Relaxed structures from a DFT study of an N dangling bond (backed by two Si) near the interface of Si2N2O on Si(001)

They can include metastable forms and reference structures, such as a clean host or a free molecule. Learned potentials proposed many of the starting structures, and made any amorphous part.

A reaction's end (H9N50O25Si161, charge +1), relaxed in r2SCAN:
245
Lattice="11.5491 0 0 0 11.5491 0 -0.0578 0.2343 28.0609" pbc="T T T"
O 7.334 7.452 0.098
N 11.326 0.243 0.171
N 3.506 3.319 0.359
Si 9.494 3.914 0.7
Si 6.535 11.524 0.654
Si 1.386 0.337 0.869
Si 5.097 3.678 0.927
Si 5.877 7.578 0.861
Si 1.345 7.741 0.902
Si 9.696 0.103 0.958
Si 10.463 7.796 1.001
Si 2.079 4.016 1.116
Si 1.892 9.796 2.03
Si 9.626 5.856 2.095
Si 5.94 9.636 2.063
Si 5.822 1.812 2.162
Si 9.53 2.069 2.25
Si 5.612 5.681 2.225
Si 9.751 9.675 2.243
Si 1.689 2.087 2.413
Si 1.928 5.964 2.369
Si 3.894 9.754 3.361
Si 3.809 1.908 3.502
Si 7.66 5.796 3.467
Si 7.766 9.62 3.539
Si 7.644 1.99 3.611
Si 11.48 5.768 3.602
Si 0.089 9.747 3.605
Si 11.37 2.032 3.734
Si 3.832 5.916 3.694
Si 3.831 3.876 4.892
Si 7.682 3.934 4.929
Si 7.686 7.707 4.907
Si 11.535 7.762 4.916
Si 3.865 7.893 4.913
Si 3.832 11.579 4.894
Si 7.699 11.568 4.915
Si 11.517 0.069 5.015
Si 11.483 3.94 5.057
Si 1.929 0.067 6.3
Si 5.76 0.059 6.26
Si 1.929 3.888 6.286
Si 5.748 3.929 6.263
Si 1.925 7.786 6.27
Si 5.772 7.804 6.292
Si 9.605 7.755 6.292
Si 9.581 11.59 6.334
Si 9.554 3.926 6.352
Si 5.762 2.002 7.623
Si 1.938 5.831 7.618
Si 5.739 5.845 7.639
Si 1.924 1.987 7.663
Si 9.585 1.985 7.677
Si 9.592 5.846 7.69
Si 1.904 9.694 7.66
Si 5.768 9.72 7.666
Si 9.584 9.675 7.687
Si -0.016 1.998 9.004
Si 3.851 2.021 9.003
Si 7.66 2.006 9.022
Si 0.011 5.803 8.986
Si 3.827 5.819 9.015
Si 7.654 5.832 9.027
Si -0.015 9.693 9.023
Si 3.836 9.716 9.02
Si 7.664 9.721 9.054
Si 0.008 7.728 10.322
Si 3.831 7.758 10.333
Si -0.012 0.092 10.368
Si 3.84 0.121 10.37
Si 7.665 0.115 10.412
Si -0.004 3.902 10.397
Si 3.819 3.906 10.418
Si 7.664 3.905 10.416
Si 7.653 7.767 10.358
Si 9.619 7.729 11.641
Si 9.62 0.108 11.733
Si 1.918 0.17 11.726
Si 5.729 7.725 11.71
Si 1.92 7.764 11.692
Si 5.733 0.13 11.778
Si 1.895 3.905 11.814
Si 5.736 3.885 11.796
Si 9.617 3.897 11.765
Si 1.909 9.746 12.948
Si 5.701 9.678 12.989
Si 9.628 9.658 12.95
Si 5.754 5.82 13.118
Si 1.925 5.877 13.111
Si 9.577 5.862 13.061
Si 9.658 1.988 13.178
Si 1.893 2.004 13.259
Si 5.722 2.012 13.255
Si 7.676 9.541 14.218
Si 3.771 9.705 14.342
Si 0.009 9.836 14.287
Si 11.5 5.999 14.393
Si 7.736 1.945 14.533
Si 3.851 5.814 14.511
Si 7.683 5.777 14.476
Si 3.789 1.998 14.713
Si -0.027 2.051 14.695
Si 7.652 11.374 15.591
Si 7.593 7.748 15.743
Si 3.777 7.814 15.721
Si -0.027 8.006 15.668
Si 7.822 3.892 15.909
Si 0.003 4.199 15.85
Si 3.8 11.451 15.906
Si 11.438 11.509 15.939
Si 3.809 4.017 16.083
Si 9.556 8.23 16.913
Si 5.842 10.702 16.907
Si 1.854 7.88 17.096
Si 5.645 8.184 17.078
Si 5.894 3.683 17.237
Si 9.363 11.125 17.18
Si 9.74 4.426 17.328
Si 1.804 4.66 17.339
Si 1.825 11.117 17.279
O 9.28 1.017 17.992
N 1.689 6.32 18.025
N 1.897 9.458 17.983
N 9.098 9.595 18.047
N 6.088 2.208 18.254
H 10.099 3.353 18.277
O 5.313 7.272 18.433
O 1.509 3.508 18.479
Si 9.768 6.588 18.472
N 1.935 0.667 18.611
N 6.317 4.713 18.615
Si 6.152 0.512 18.739
N 8.254 7.16 19.079
Si 1.739 2.216 19.429
Si 5.503 5.986 19.439
Si 8.851 1.466 19.488
Si 6.657 3.281 19.499
Si 8.287 8.852 19.491
N 11.018 7.056 19.633
N 4.854 11.21 19.588
Si 3.32 0.346 19.735
Si 1.114 6.571 19.693
Si 1.651 9.468 19.705
N 7.498 0.491 19.869
H 7.901 6.677 19.902
O 6.804 9.396 19.904
N 3.384 2.056 19.967
N 8.257 3.031 19.954
N 4.112 5.138 19.996
O 0.066 9.662 20.021
N 2.103 7.921 20.339
O 10.136 1.169 20.424
N 2.518 10.635 20.622
Si 4.131 3.406 20.69
Si 10.838 8.408 20.724
O 5.73 3.142 20.831
N 1.333 5.316 20.768
O 6.279 6.49 20.836
Si 5.512 10.021 20.764
N 0.809 2.495 20.924
N 9.216 8.781 20.948
Si 2.995 5.476 21.236
N 4.72 8.592 21.428
Si 7.475 0.346 21.597
Si 10.849 2.067 21.581
Si 8.44 3.275 21.682
O 10.054 3.5 21.771
Si 1.332 3.907 21.781
Si 3.073 8.135 21.822
N 3.045 3.886 21.867
N 6.014 11.15 21.978
H 7.705 4.455 22.115
Si 5.901 7.466 22.121
O -0.019 8.176 22.173
Si 2.441 10.778 22.311
N 8.709 10.985 22.323
N 8.048 1.779 22.478
N 3.041 6.581 22.511
Si 8.67 9.306 22.49
N 7.135 8.527 22.749
O 3.63 11.72 22.74
O 1.073 11.415 22.84
N 2.591 9.25 23.012
N 10.756 1.424 23.199
Si 5.156 0.312 23.296
N 5.122 2.075 23.26
Si 9.144 0.716 23.394
H 6.008 2.546 23.407
N 0.793 4.267 23.422
N 5.364 6.395 23.465
H 6.658 9.037 23.501
Si 11.095 8.068 23.735
Si 0.816 1.088 23.873
N 2.186 2.136 23.927
O 7.928 6.075 23.852
N 10.511 6.496 23.93
N 9.749 9.136 23.895
Si 3.759 5.974 23.987
Si 3.872 2.605 24.25
N 3.483 4.32 24.422
Si 11.293 5.093 24.406
Si 1.888 3.68 24.648
Si 6.512 5.994 24.614
Si 2.193 9.364 24.674
Si 9.187 5.937 24.815
N 0.858 8.222 24.845
N 5.496 11.343 24.817
H 1.773 10.705 24.949
N 8.569 11.561 24.901
N 9.85 4.342 25.001
O 6.537 4.503 25.251
Si 9.259 10.033 25.279
O 0.575 0.754 25.448
N 3.176 6.777 25.404
O 6.428 7.147 25.767
O 3.375 9.285 25.838
N 4.135 2.089 25.921
N 0.639 5.524 25.86
Si 1.475 6.977 25.857
Si 5.416 0.938 25.996
N 6.877 1.97 26.125
O 8.889 6.641 26.25
O 8.218 9.161 26.164
H 5.772 9.801 26.203
Si 8.249 0.987 26.331
N 9.791 1.743 26.341
N 1.642 3.246 26.324
O 10.468 10.497 26.281
Si 9.753 3.436 26.438
Si 10.986 0.495 26.527
Si 6.874 3.618 26.592
Si 7.702 7.707 26.597
Si 3.509 7.899 26.673
H 5.881 9.518 26.884
Si 2.964 2.428 27.099
Si 0.794 4.418 27.233
N 8.37 3.892 27.371
N 1.932 7.617 27.4
O 5.38 0.311 27.534
O 5.799 4.216 27.611
H 10.014 8.139 27.647
N 10.79 3.981 27.695
O 2.406 1.027 27.781
O 4.608 7.807 27.828
N 8.133 0.294 28

A reaction's end (H9N50O25Si161, charge +1), relaxed in r2SCAN:
245
Lattice="11.5491 0 0 0 11.5491 0 -0.0578 0.2343 28.0609" pbc="T T T"
O 7.388 7.452 0.129
N 11.36 0.179 0.174
N 3.548 3.42 0.352
Si 9.582 3.898 0.697
Si 6.542 11.461 0.717
Si 1.436 0.364 0.855
Si 5.911 7.636 0.871
Si 1.377 7.811 0.929
Si 9.725 0.069 1.015
Si 5.136 3.733 0.978
Si 10.493 7.818 0.994
Si 2.088 4.06 1.117
Si 1.932 9.845 2.038
Si 5.824 1.811 2.119
Si 9.657 5.866 2.061
Si 5.976 9.632 2.129
Si 9.542 2.058 2.237
Si 5.598 5.736 2.216
Si 9.775 9.661 2.28
Si 1.694 2.112 2.382
Si 1.925 6.004 2.361
Si 7.674 5.813 3.44
Si 3.911 9.758 3.395
Si 3.812 1.924 3.486
Si 7.644 1.991 3.59
Si 11.488 5.786 3.602
Si 7.804 9.615 3.591
Si 0.122 9.766 3.62
Si 11.384 2.052 3.723
Si 3.823 5.934 3.699
Si 3.837 0.053 4.889
Si 3.838 3.885 4.872
Si 7.684 3.94 4.894
Si 7.702 7.697 4.919
Si 0.001 7.778 4.919
Si 3.87 7.898 4.927
Si 7.711 11.586 4.916
Si 11.524 0.092 5.01
Si 11.487 3.951 5.042
Si 5.752 3.941 6.247
Si 1.933 0.08 6.298
Si 5.766 0.069 6.258
Si 9.591 0.056 6.336
Si 1.933 3.897 6.273
Si 9.553 3.939 6.334
Si 1.931 7.789 6.283
Si 5.779 7.8 6.3
Si 9.62 7.756 6.301
Si 5.765 2.016 7.61
Si 1.942 5.828 7.616
Si 5.739 5.842 7.638
Si 1.926 2.002 7.656
Si 9.585 2.002 7.668
Si 9.595 5.844 7.688
Si 1.901 9.706 7.658
Si 5.767 9.727 7.66
Si 9.583 9.684 7.685
Si -0.017 2.005 8.999
Si 3.85 2.028 8.995
Si 7.659 2.013 9.014
Si 0.014 5.802 8.985
Si 3.826 5.819 9.015
Si 7.654 5.837 9.025
Si -0.017 9.696 9.023
Si 3.833 9.719 9.019
Si 7.66 9.727 9.052
Si 0.003 7.726 10.321
Si 3.823 7.758 10.33
Si -0.02 0.099 10.366
Si 3.836 0.13 10.366
Si 7.657 0.124 10.406
Si -0.007 3.903 10.401
Si 3.816 3.909 10.419
Si 7.66 3.907 10.412
Si 7.642 7.768 10.355
Si 9.609 7.731 11.633
Si 9.609 0.11 11.727
Si 1.91 0.168 11.723
Si 5.717 7.728 11.707
Si 1.914 7.762 11.693
Si 5.725 0.132 11.772
Si 1.891 3.902 11.817
Si 5.732 3.886 11.792
Si 9.608 3.897 11.763
Si 9.616 9.658 12.943
Si 1.897 9.745 12.953
Si 5.687 9.679 12.984
Si 5.74 5.818 13.117
Si 1.914 5.876 13.116
Si 9.566 5.863 13.056
Si 9.647 1.986 13.177
Si 1.882 2.001 13.262
Si 5.714 2.015 13.254
Si 7.659 9.543 14.201
Si 3.764 9.701 14.337
Si -0.012 9.828 14.276
Si 11.481 5.995 14.388
Si 7.725 1.944 14.528
Si 3.842 5.803 14.51
Si 7.67 5.781 14.47
Si 3.781 1.99 14.706
Si 11.505 2.045 14.689
Si 7.646 11.37 15.587
Si 3.766 7.806 15.718
Si 7.586 7.753 15.734
Si 11.508 8 15.665
Si -0.019 4.193 15.848
Si 7.808 3.894 15.906
Si 3.781 11.448 15.907
Si 11.417 11.499 15.933
Si 3.789 4.005 16.087
Si 9.538 8.231 16.914
Si 5.832 10.693 16.885
Si 1.839 7.868 17.069
Si 5.637 8.18 17.062
Si 5.879 3.679 17.221
Si 1.802 11.11 17.242
Si 9.345 11.125 17.163
Si 9.72 4.426 17.326
Si 1.776 4.643 17.323
O 9.256 1.014 17.999
N 1.676 6.305 18.024
N 1.886 9.45 17.967
N 9.081 9.602 18.063
N 6.064 2.202 18.263
H 10.058 3.36 18.294
O 5.309 7.28 18.446
O 1.454 3.517 18.503
Si 9.747 6.592 18.467
N 1.895 0.661 18.598
N 6.287 4.696 18.634
Si 6.135 0.501 18.707
N 8.239 7.171 19.108
Si 1.687 2.205 19.413
Si 5.485 5.983 19.422
Si 8.822 1.453 19.483
Si 6.624 3.264 19.505
Si 8.288 8.868 19.492
N 11.01 7.049 19.645
N 4.838 11.225 19.594
Si 3.292 0.349 19.687
Si 1.105 6.563 19.669
Si 1.642 9.458 19.666
N 7.462 0.485 19.875
N 3.337 2.058 19.948
H 7.901 6.686 19.934
N 8.225 3.017 19.971
N 4.083 5.143 19.998
O 6.821 9.419 20.01
O 0.071 9.657 20.036
N 2.105 7.918 20.328
O 10.096 1.155 20.441
Si 4.079 3.423 20.628
N 2.513 10.627 20.589
Si 10.845 8.399 20.726
O 5.672 3.111 20.846
N 1.323 5.329 20.788
O 6.244 6.457 20.847
Si 5.481 10.056 20.769
N 9.231 8.794 20.95
N 0.775 2.486 20.955
Si 2.981 5.472 21.252
N 4.738 8.604 21.433
Si 7.427 0.344 21.588
Si 10.808 2.042 21.597
Si 8.42 3.259 21.68
O 10.031 3.481 21.82
Si 1.308 3.922 21.778
Si 3.081 8.155 21.78
N 3.035 3.863 21.874
N 5.932 11.221 22.024
H 7.664 4.428 22.104
Si 5.911 7.465 22.1
O -0.021 8.178 22.192
Si 2.389 10.789 22.257
N 8.616 10.954 22.343
N 7.997 1.767 22.473
N 3.058 6.608 22.504
Si 8.672 9.277 22.481
O 3.536 0.297 22.644
H 5.888 2.583 22.8
N 7.201 8.394 22.793
O 0.97 11.317 22.791
H 2.568 1.822 23.045
N 2.639 9.286 22.98
N 10.635 1.351 23.206
Si 5.032 0.459 23.253
Si 9.031 0.68 23.411
N 5.305 2.161 23.512
N 0.949 4.32 23.47
N 5.385 6.425 23.496
Si 11.091 8.059 23.75
H 6.854 8.679 23.71
Si 0.621 0.935 23.869
N 1.983 1.956 23.857
N 10.538 6.464 23.945
N 9.726 9.117 23.909
O 7.922 5.746 24.002
Si 3.752 6.078 23.988
N 3.604 4.377 24.407
Si 2.086 3.507 24.53
Si 11.423 5.11 24.463
Si 6.47 5.879 24.631
Si 2.208 9.384 24.625
Si 4.797 3.236 24.72
N 0.879 8.256 24.845
N 5.223 11.422 24.838
Si 9.266 5.842 24.864
H 1.863 10.747 24.898
N 8.451 11.512 24.922
N 9.996 4.281 25.016
H 4.917 10.493 25.105
O 6.189 4.257 25.189
Si 9.144 9.975 25.281
O 0.493 0.596 25.444
N 3.197 6.831 25.423
O 3.468 9.329 25.731
O 6.462 6.861 25.904
Si 1.497 7.045 25.917
N 0.627 5.628 25.958
O 7.995 9.081 26.038
Si 5.413 0.946 26.134
N 4.315 2.268 26.063
N 6.888 1.898 26.21
N 1.74 3.286 26.224
O 8.976 6.643 26.25
N 9.789 1.66 26.338
O 10.315 10.419 26.335
Si 8.268 0.9 26.406
Si 9.841 3.35 26.424
Si 10.947 0.382 26.575
Si 7.725 7.606 26.636
Si 6.923 3.522 26.717
Si 3.56 7.992 26.667
Si 3.001 2.533 27.143
Si 0.85 4.416 27.201
N 8.443 3.888 27.295
N 2.01 7.743 27.412
O 5.435 11.615 27.497
H 10.019 8.204 27.647
O 2.451 1.092 27.73
N 10.869 3.874 27.678
O 5.895 4.269 27.657
O 4.766 8.054 27.705
N 8.144 0.235 28.039

A reaction's end (H9N50O25Si161, charge +1), relaxed in r2SCAN:
245
Lattice="11.5491 0 0 0 11.5491 0 -0.0578 0.2343 28.0609" pbc="T T T"
O 7.33 7.481 0.091
N 11.354 0.222 0.176
N 3.525 3.346 0.384
Si 9.5 3.907 0.72
Si 6.554 11.503 0.654
Si 5.863 7.653 0.824
Si 1.411 0.337 0.883
Si 5.115 3.709 0.945
Si 1.349 7.737 0.897
Si 9.721 0.096 0.971
Si 10.464 7.799 0.999
Si 2.086 4.017 1.134
Si 1.907 9.79 2.033
Si 5.829 1.817 2.145
Si 9.623 5.863 2.095
Si 5.957 9.656 2.095
Si 5.587 5.737 2.192
Si 9.541 2.063 2.26
Si 9.765 9.672 2.256
Si 1.696 2.086 2.428
Si 1.916 5.968 2.378
Si 7.643 5.82 3.447
Si 3.901 9.757 3.373
Si 3.822 1.909 3.501
Si 7.645 1.986 3.606
Si 11.471 5.775 3.61
Si 7.785 9.625 3.559
Si 0.105 9.745 3.612
Si 11.377 2.034 3.746
Si 3.827 5.927 3.692
Si 3.836 3.883 4.886
Si 7.674 3.946 4.908
Si 7.691 7.709 4.914
Si -0.01 7.765 4.927
Si 3.867 7.897 4.922
Si 3.838 11.586 4.9
Si 7.706 11.575 4.925
Si 11.525 0.069 5.022
Si 11.483 3.946 5.062
Si 1.936 0.071 6.306
Si 5.765 0.06 6.266
Si 1.934 3.893 6.284
Si 5.751 3.933 6.259
Si 9.546 3.934 6.344
Si 1.929 7.788 6.278
Si 5.775 7.806 6.297
Si 9.608 7.757 6.3
Si 9.588 11.594 6.341
Si 5.764 2.007 7.623
Si 1.942 5.833 7.623
Si 5.742 5.846 7.642
Si 1.927 1.994 7.665
Si 9.585 1.994 7.675
Si 9.594 5.847 7.693
Si 1.907 9.698 7.666
Si 5.77 9.722 7.671
Si 9.586 9.678 7.693
Si -0.015 2.005 9.003
Si 3.854 2.025 9.005
Si 7.662 2.008 9.023
Si 0.013 5.803 8.988
Si 3.831 5.819 9.019
Si 7.656 5.833 9.031
Si -0.013 9.695 9.027
Si 3.839 9.718 9.025
Si 7.666 9.723 9.059
Si 0.01 7.728 10.325
Si 3.834 7.759 10.336
Si -0.012 0.097 10.368
Si 3.842 0.124 10.372
Si 7.666 0.118 10.414
Si -0.002 3.904 10.401
Si 3.821 3.907 10.422
Si 7.665 3.906 10.419
Si 7.654 7.768 10.361
Si 9.621 7.73 11.644
Si 9.621 0.11 11.734
Si 1.919 0.172 11.726
Si 5.731 7.725 11.714
Si 1.922 7.763 11.694
Si 5.734 0.133 11.78
Si 1.898 3.906 11.818
Si 5.738 3.886 11.799
Si 9.618 3.898 11.768
Si 1.91 9.748 12.948
Si 5.702 9.68 12.99
Si 9.629 9.659 12.951
Si 5.754 5.821 13.121
Si 1.927 5.878 13.115
Si 9.578 5.862 13.063
Si 9.659 1.989 13.18
Si 1.894 2.005 13.261
Si 5.722 2.012 13.258
Si 7.676 9.543 14.219
Si 3.772 9.705 14.343
Si 0.011 9.835 14.287
Si 11.5 5.998 14.395
Si 7.737 1.944 14.535
Si 3.852 5.813 14.515
Si 7.684 5.777 14.479
Si 3.79 1.998 14.716
Si -0.026 2.05 14.696
Si 7.652 11.375 15.595
Si 7.591 7.749 15.743
Si 3.775 7.815 15.723
Si -0.028 8.005 15.668
Si 7.822 3.891 15.911
Si 0.004 4.197 15.851
Si 3.8 11.45 15.908
Si 11.439 11.508 15.938
Si 3.812 4.016 16.087
Si 9.553 8.232 16.912
Si 5.843 10.701 16.912
Si 1.851 7.879 17.099
Si 5.643 8.183 17.08
Si 5.897 3.681 17.243
Si 9.365 11.124 17.182
Si 9.741 4.424 17.326
Si 1.805 4.659 17.339
Si 1.824 11.116 17.279
O 9.292 1.019 17.992
N 1.689 6.317 18.026
N 1.888 9.457 17.985
N 9.096 9.594 18.049
N 6.096 2.206 18.259
H 10.099 3.355 18.28
O 5.31 7.27 18.433
O 1.509 3.51 18.482
Si 9.764 6.585 18.466
N 1.94 0.672 18.606
N 6.318 4.712 18.622
Si 6.163 0.51 18.744
N 8.25 7.157 19.076
Si 1.742 2.218 19.43
Si 5.501 5.986 19.443
Si 8.862 1.465 19.488
Si 6.661 3.28 19.505
Si 8.281 8.848 19.491
N 11.015 7.051 19.625
N 4.861 11.214 19.593
Si 3.325 0.349 19.729
Si 1.112 6.566 19.694
Si 1.648 9.466 19.708
N 7.515 0.481 19.868
H 7.9 6.674 19.9
O 6.796 9.389 19.905
N 3.387 2.058 19.968
N 8.261 3.027 19.958
N 4.112 5.138 20.002
O 0.065 9.655 20.039
N 2.101 7.917 20.336
O 10.144 1.169 20.428
N 2.522 10.637 20.612
Si 4.133 3.406 20.697
Si 10.828 8.396 20.722
O 5.734 3.141 20.836
N 1.332 5.315 20.776
O 6.272 6.498 20.839
Si 5.512 10.024 20.771
N 0.815 2.494 20.926
N 9.207 8.773 20.949
Si 2.995 5.477 21.242
N 4.711 8.602 21.447
Si 7.498 0.336 21.597
Si 10.857 2.066 21.586
Si 8.447 3.269 21.685
O 10.061 3.499 21.774
Si 1.336 3.903 21.786
Si 3.061 8.136 21.823
N 3.048 3.887 21.875
N 6.034 11.153 21.974
H 7.709 4.446 22.12
Si 5.895 7.469 22.129
O 11.501 8.132 22.172
Si 2.448 10.785 22.3
N 8.728 10.975 22.335
N 8.063 1.77 22.479
N 3.039 6.583 22.518
Si 8.669 9.293 22.497
O 3.657 11.691 22.744
N 7.131 8.525 22.757
O 1.103 11.466 22.822
N 2.523 9.249 22.988
N 10.767 1.429 23.208
Si 5.181 0.318 23.293
N 5.128 2.082 23.266
Si 9.16 0.713 23.402
H 6.018 2.549 23.402
N 0.795 4.236 23.431
N 5.363 6.389 23.467
H 6.66 9.031 23.516
Si 11.056 7.989 23.727
Si 0.835 1.106 23.882
O 7.909 6.049 23.86
N 10.475 6.423 23.902
N 9.737 9.094 23.912
N 2.216 2.136 23.962
Si 3.764 5.974 23.991
Si 3.901 2.616 24.286
N 3.491 4.325 24.433
Si 11.278 5.045 24.409
Si 6.497 5.977 24.625
Si 2.041 9.294 24.626
Si 1.9 3.681 24.673
Si 9.167 5.896 24.82
N 0.837 8.055 24.808
N 5.541 11.345 24.807
H 1.308 10.48 24.9
N 8.586 11.559 24.907
N 9.836 4.305 25.024
O 6.535 4.485 25.265
Si 9.242 10.017 25.282
N 3.207 6.754 25.43
H 3.331 11.397 25.413
O 0.568 0.753 25.451
H 2.702 11.709 25.628
O 6.416 7.131 25.778
O 3.256 9.289 25.751
N 0.655 5.452 25.857
Si 1.502 6.898 25.867
Si 5.457 0.921 26.004
N 4.215 2.137 25.965
O 8.138 9.185 26.147
N 6.902 1.957 26.164
O 8.892 6.655 26.237
O 10.455 10.472 26.294
Si 8.269 0.967 26.352
N 9.804 1.723 26.371
N 1.677 3.218 26.351
Si 10.992 0.469 26.538
Si 9.754 3.412 26.466
Si 6.878 3.61 26.612
Si 7.694 7.707 26.589
Si 3.495 7.955 26.636
Si 3.015 2.443 27.13
Si 0.803 4.372 27.252
N 8.376 3.885 27.392
N 1.947 7.596 27.4
O 5.432 11.733 27.497
O 5.82 4.24 27.629
H 10.002 8.154 27.649
N 10.796 3.958 27.716
O 4.661 8.063 27.728
O 2.461 1.045 27.83
N 8.158 0.273 28.018

A reaction's end (H9N50O25Si161, charge +1), relaxed in r2SCAN:
245
Lattice="11.5491 0 0 0 11.5491 0 -0.0578 0.2343 28.0609" pbc="T T T"
O 7.357 7.48 0.118
N 11.331 0.222 0.181
N 3.507 3.3 0.349
Si 9.506 3.908 0.74
Si 6.544 11.48 0.724
Si 1.387 0.31 0.916
Si 5.1 3.687 0.927
Si 5.887 7.635 0.876
Si 1.376 7.762 0.913
Si 9.714 0.091 1.017
Si 10.487 7.804 0.995
Si 2.089 4.005 1.149
Si 5.822 1.812 2.126
Si 9.628 5.87 2.088
Si 5.965 9.635 2.126
Si 1.904 9.793 2.058
Si 5.581 5.706 2.186
Si 9.537 2.06 2.268
Si 9.765 9.662 2.269
Si 1.68 2.073 2.423
Si 1.932 5.97 2.366
Si 7.645 5.812 3.448
Si 3.901 9.754 3.399
Si 3.813 1.914 3.501
Si 7.635 1.988 3.607
Si 11.483 5.771 3.603
Si 7.796 9.613 3.588
Si 0.1 9.74 3.634
Si 3.83 5.925 3.699
Si 11.371 2.039 3.758
Si 3.836 0.043 4.901
Si 3.84 3.88 4.88
Si 7.677 3.94 4.905
Si 7.688 7.696 4.924
Si -0.007 7.757 4.929
Si 3.873 7.89 4.928
Si 7.706 11.579 4.924
Si 11.52 0.071 5.026
Si 11.484 3.947 5.059
Si 1.933 0.07 6.309
Si 5.766 0.059 6.269
Si 1.935 3.894 6.282
Si 5.75 3.936 6.26
Si 9.548 3.936 6.345
Si 9.611 7.743 6.307
Si 1.932 7.781 6.284
Si 5.776 7.799 6.312
Si 9.586 11.593 6.347
Si 5.77 2.009 7.62
Si 1.948 5.825 7.624
Si 5.743 5.839 7.649
Si 1.93 1.997 7.662
Si 9.588 1.995 7.675
Si 9.594 5.837 7.701
Si 1.907 9.696 7.667
Si 5.77 9.721 7.675
Si 9.584 9.672 7.693
Si -0.013 2.001 9.005
Si 3.855 2.023 9.003
Si 7.665 2.006 9.024
Si 0.019 5.799 8.992
Si 3.831 5.816 9.025
Si 7.658 5.832 9.039
Si -0.012 9.689 9.029
Si 3.838 9.713 9.031
Si 7.667 9.719 9.065
Si 0.014 7.721 10.33
Si 3.834 7.753 10.343
Si -0.01 0.093 10.37
Si 3.845 0.126 10.375
Si 7.669 0.118 10.416
Si 0.004 3.898 10.407
Si 3.826 3.904 10.427
Si 7.671 3.902 10.424
Si 7.653 7.763 10.37
Si 9.624 7.727 11.645
Si 9.624 0.106 11.735
Si 1.921 0.165 11.729
Si 5.729 7.725 11.72
Si 1.926 7.758 11.703
Si 5.736 0.128 11.781
Si 1.903 3.899 11.824
Si 5.743 3.882 11.801
Si 9.623 3.894 11.773
Si 1.914 9.743 12.959
Si 5.704 9.678 12.995
Si 9.636 9.655 12.953
Si 5.757 5.815 13.126
Si 1.93 5.872 13.124
Si 9.587 5.86 13.069
Si 9.668 1.982 13.186
Si 1.898 1.998 13.269
Si 5.731 2.012 13.264
Si 7.679 9.543 14.21
Si 3.78 9.701 14.346
Si 0.01 9.825 14.286
Si 11.504 5.993 14.403
Si 7.745 1.942 14.534
Si 3.859 5.803 14.517
Si 7.689 5.776 14.478
Si -0.022 2.042 14.7
Si 3.798 1.989 14.714
Si 7.674 11.371 15.596
Si 7.609 7.75 15.738
Si 3.784 7.806 15.725
Si -0.008 8.001 15.679
Si 7.835 3.89 15.913
Si 0.01 4.189 15.862
Si 3.804 11.448 15.915
Si 11.449 11.494 15.946
Si 3.813 4.005 16.093
Si 9.565 8.225 16.913
Si 5.857 10.69 16.887
Si 1.868 7.871 17.093
Si 5.659 8.177 17.062
Si 5.904 3.676 17.223
Si 9.379 11.124 17.169
Si 9.748 4.422 17.337
Si 1.808 4.642 17.337
Si 1.835 11.106 17.263
O 9.306 1.015 18.009
N 1.699 6.304 18.04
N 1.926 9.453 18.001
N 9.111 9.597 18.061
N 6.089 2.197 18.268
H 10.088 3.36 18.309
O 5.324 7.277 18.442
O 1.505 3.505 18.51
Si 9.776 6.59 18.472
N 1.934 0.654 18.623
N 6.312 4.697 18.629
Si 6.167 0.497 18.709
N 8.27 7.162 19.114
Si 1.726 2.202 19.433
Si 5.504 5.981 19.421
Si 8.859 1.466 19.485
Si 6.644 3.268 19.507
Si 8.313 8.858 19.481
N 11.032 7.069 19.649
N 4.869 11.214 19.598
Si 3.328 0.348 19.705
Si 1.121 6.562 19.684
Si 1.685 9.468 19.704
N 7.507 0.478 19.87
H 7.927 6.682 19.941
N 3.374 2.047 19.988
N 8.242 3.019 19.979
N 4.108 5.137 19.997
O 6.828 9.384 19.969
O 0.113 9.683 20.068
N 2.12 7.914 20.348
O 10.112 1.165 20.471
N 2.566 10.643 20.646
Si 4.119 3.421 20.658
Si 10.863 8.421 20.727
Si 5.501 10.003 20.733
N 1.34 5.316 20.789
O 6.261 6.474 20.836
O 5.711 3.122 20.852
N 9.247 8.825 20.943
N 0.802 2.487 20.953
Si 3 5.472 21.245
N 4.729 8.598 21.454
Si 7.497 0.349 21.577
Si 10.84 2.068 21.607
Si 8.426 3.275 21.69
O 10.037 3.494 21.811
Si 1.341 3.904 21.789
Si 3.075 8.121 21.814
N 3.062 3.878 21.884
N 6.011 11.157 21.98
H 7.684 4.446 22.135
Si 5.911 7.45 22.112
O -0.028 8.189 22.201
Si 2.404 10.763 22.313
N 8.681 10.982 22.366
N 8.012 1.778 22.501
N 3.062 6.575 22.524
Si 8.688 9.295 22.482
N 7.188 8.449 22.765
O 1.063 11.447 22.838
N 2.545 9.231 22.988
O 3.585 11.632 22.97
Si 5.127 0.365 23.162
N 10.727 1.42 23.239
H 5.994 2.584 23.314
Si 9.11 0.727 23.423
N 5.144 2.042 23.383
N 0.801 4.269 23.433
N 5.387 6.383 23.474
H 6.937 8.574 23.745
Si 11.093 8.072 23.757
Si 0.793 1.093 23.903
O 7.948 6.058 23.883
N 9.73 9.133 23.924
N 2.17 2.146 23.962
Si 3.779 5.977 23.996
N 10.524 6.501 23.957
Si 3.829 2.612 24.287
Si 11.312 5.1 24.42
N 3.488 4.317 24.469
Si 6.525 5.953 24.621
Si 2.172 9.341 24.644
Si 1.865 3.706 24.698
Si 9.208 5.939 24.844
H 6.51 10.986 24.834
N 5.522 11.298 24.843
N 0.866 8.201 24.868
H 1.741 10.671 24.949
N 8.445 11.553 24.928
N 9.874 4.35 25.027
H 4.925 10.504 25.132
O 6.552 4.448 25.223
Si 9.196 10.027 25.291
N 3.221 6.81 25.404
O 0.572 0.705 25.465
O 3.479 9.327 25.71
O 6.434 7.091 25.792
N 4.084 2.003 25.943
N 0.715 5.497 25.857
Si 1.526 6.973 25.884
O 8.047 9.182 26.096
Si 5.428 1.033 26.157
N 6.868 1.956 26.156
N 9.795 1.731 26.315
O 8.919 6.682 26.262
O 10.393 10.505 26.281
Si 8.268 0.98 26.417
N 1.618 3.206 26.351
Si 9.766 3.432 26.455
Si 10.986 0.478 26.562
Si 6.887 3.637 26.61
Si 7.696 7.692 26.625
Si 3.564 7.97 26.646
Si 2.917 2.397 27.157
Si 0.804 4.403 27.274
N 8.374 3.875 27.376
N 2.006 7.687 27.388
O 5.458 11.647 27.478
O 5.769 4.221 27.572
H 10.024 8.196 27.645
N 10.79 3.981 27.702
O 4.734 8.069 27.72
O 2.409 0.972 27.797
N 8.141 0.29 28.034
